Relaxed structures from a DFT study of atomic O adsorbed on bare Ir(111)

They can include metastable forms and reference structures, such as a clean host or a free molecule. Learned potentials proposed many of the starting structures, and made any amorphous part.

A slab (Ir64O), relaxed in rev-vdW-DF2 with the first 32 atoms held:
65
Lattice="10.9141 0 0 -5.4571 9.4519 0 0 0 24.156" pbc="T T F"
Ir 0 1.575 5.033
Ir 2.729 1.575 5.033
Ir 5.457 1.575 5.033
Ir 8.186 1.575 5.033
Ir -1.364 3.938 5.033
Ir 1.364 3.938 5.033
Ir 4.092 3.938 5.033
Ir 6.821 3.938 5.033
Ir -2.729 6.302 5.033
Ir 0 6.302 5.033
Ir 2.729 6.302 5.033
Ir 5.457 6.302 5.033
Ir -4.092 8.664 5.033
Ir -1.364 8.664 5.033
Ir 1.364 8.664 5.033
Ir 4.092 8.664 5.033
Ir 1.364 0.788 7.26
Ir 4.092 0.788 7.26
Ir 6.821 0.788 7.26
Ir 9.55 0.788 7.26
Ir 0 3.15 7.26
Ir 2.729 3.15 7.26
Ir 5.457 3.15 7.26
Ir 8.186 3.15 7.26
Ir -1.364 5.514 7.26
Ir 1.364 5.514 7.26
Ir 4.092 5.514 7.26
Ir 6.821 5.514 7.26
Ir -2.729 7.877 7.26
Ir 0 7.877 7.26
Ir 2.729 7.877 7.26
Ir 5.457 7.877 7.26
Ir -1.357 2.359 9.448
Ir 4.099 2.361 9.45
Ir 5.461 4.724 9.449
Ir -4.088 7.085 9.45
Ir -1.358 7.088 9.449
Ir 1.369 7.087 9.449
Ir 0.005 9.446 9.449
Ir 0.005 -0.001 9.451
Ir 1.367 2.359 9.451
Ir 6.825 2.36 9.452
Ir -2.723 4.725 9.452
Ir 0.004 4.741 9.468
Ir 2.733 4.724 9.452
Ir 4.097 7.086 9.452
Ir -2.709 9.44 9.466
Ir 2.717 9.441 9.467
Ir 0.001 1.575 11.638
Ir 2.733 1.571 11.636
Ir 5.457 1.622 11.639
Ir 8.186 1.566 11.634
Ir -1.357 3.942 11.634
Ir 1.363 3.938 11.636
Ir 4.092 3.933 11.639
Ir 6.832 3.932 11.641
Ir -2.769 6.277 11.639
Ir 2.776 6.273 11.64
Ir 5.462 6.304 11.639
Ir -4.087 8.662 11.636
Ir 4.092 8.665 11.635
Ir 0.009 6.267 11.706
Ir -1.397 8.684 11.713
Ir 1.399 8.675 11.706
O 0.001 7.877 12.974

A slab (Ir64O), relaxed in vdW-DF2 with the first 32 atoms held:
65
Lattice="11.2731 0 0 -5.6365 9.7628 0 0 0 24.9504" pbc="T T F"
Ir 0 1.627 5.198
Ir 2.818 1.627 5.198
Ir 5.637 1.627 5.198
Ir 8.455 1.627 5.198
Ir -1.409 4.068 5.198
Ir 1.409 4.068 5.198
Ir 4.227 4.068 5.198
Ir 7.045 4.068 5.198
Ir -2.818 6.509 5.198
Ir 0 6.509 5.198
Ir 2.818 6.509 5.198
Ir 5.637 6.509 5.198
Ir -4.227 8.949 5.198
Ir -1.409 8.949 5.198
Ir 1.409 8.949 5.198
Ir 4.227 8.949 5.198
Ir 1.409 0.814 7.499
Ir 4.227 0.814 7.499
Ir 7.045 0.814 7.499
Ir 9.864 0.814 7.499
Ir 0 3.254 7.499
Ir 2.818 3.254 7.499
Ir 5.637 3.254 7.499
Ir 8.455 3.254 7.499
Ir -1.409 5.695 7.499
Ir 1.409 5.695 7.499
Ir 4.227 5.695 7.499
Ir 7.045 5.695 7.499
Ir -2.818 8.136 7.499
Ir 0 8.136 7.499
Ir 2.818 8.136 7.499
Ir 5.637 8.136 7.499
Ir -1.404 2.437 9.75
Ir 0.002 0.002 9.754
Ir 1.408 2.438 9.754
Ir 4.234 2.439 9.754
Ir 7.046 2.437 9.758
Ir -2.814 4.883 9.758
Ir 0.001 4.904 9.775
Ir 2.819 4.881 9.757
Ir 5.637 4.882 9.752
Ir -4.223 7.318 9.754
Ir -1.401 7.325 9.756
Ir 1.409 7.322 9.755
Ir 4.227 7.322 9.757
Ir -2.8 9.752 9.775
Ir 0.002 9.754 9.756
Ir 2.799 9.751 9.774
Ir -0.003 1.629 12.016
Ir 2.822 1.623 12.017
Ir 8.453 1.613 12.014
Ir 5.635 1.691 12.018
Ir -1.399 4.077 12.014
Ir 1.402 4.072 12.017
Ir 4.222 4.06 12.019
Ir 7.06 4.059 12.021
Ir -2.874 6.478 12.018
Ir 2.88 6.472 12.022
Ir 5.641 6.517 12.019
Ir -4.223 8.948 12.017
Ir 4.22 8.953 12.016
Ir 0.01 6.419 12.118
Ir -1.499 9.001 12.126
Ir 1.493 8.985 12.118
O -0.007 8.14 13.294

A slab (Ir64O), relaxed in RPBE with the first 32 atoms held:
65
Lattice="10.9911 0 0 -5.4956 9.5186 0 0 0 24.3264" pbc="T T F"
Ir 0 1.586 5.068
Ir 2.748 1.586 5.068
Ir 5.496 1.586 5.068
Ir 8.244 1.586 5.068
Ir -1.373 3.966 5.068
Ir 1.373 3.966 5.068
Ir 4.121 3.966 5.068
Ir 6.869 3.966 5.068
Ir -2.748 6.346 5.068
Ir 0 6.346 5.068
Ir 2.748 6.346 5.068
Ir 5.496 6.346 5.068
Ir -4.121 8.725 5.068
Ir -1.373 8.725 5.068
Ir 1.373 8.725 5.068
Ir 4.121 8.725 5.068
Ir 1.373 0.794 7.311
Ir 4.121 0.794 7.311
Ir 6.869 0.794 7.311
Ir 9.617 0.794 7.311
Ir 0 3.173 7.311
Ir 2.748 3.173 7.311
Ir 5.496 3.173 7.311
Ir 8.244 3.173 7.311
Ir -1.373 5.553 7.311
Ir 1.373 5.553 7.311
Ir 4.121 5.553 7.311
Ir 6.869 5.553 7.311
Ir -2.748 7.932 7.311
Ir 0 7.932 7.311
Ir 2.748 7.932 7.311
Ir 5.496 7.932 7.311
Ir 0.005 0 9.515
Ir -1.367 2.375 9.513
Ir 1.376 2.375 9.515
Ir 4.129 2.377 9.514
Ir 6.873 2.376 9.516
Ir -2.742 4.759 9.516
Ir 0.004 4.776 9.534
Ir 2.752 4.757 9.516
Ir 5.5 4.757 9.512
Ir -4.116 7.135 9.514
Ir -1.367 7.138 9.512
Ir 1.378 7.137 9.513
Ir 4.126 7.136 9.516
Ir -2.727 9.506 9.531
Ir 0.005 9.512 9.512
Ir 2.735 9.507 9.533
Ir 0.001 1.586 11.718
Ir 2.753 1.581 11.715
Ir 5.496 1.637 11.718
Ir 8.244 1.576 11.713
Ir -1.366 3.971 11.713
Ir 1.372 3.967 11.715
Ir 4.121 3.961 11.719
Ir 6.881 3.959 11.72
Ir -2.791 6.32 11.718
Ir 2.798 6.316 11.719
Ir 5.5 6.348 11.719
Ir -4.115 8.723 11.715
Ir 4.12 8.726 11.714
Ir 0.009 6.312 11.79
Ir -1.406 8.744 11.797
Ir 1.408 8.735 11.79
O 0.001 7.932 13.072
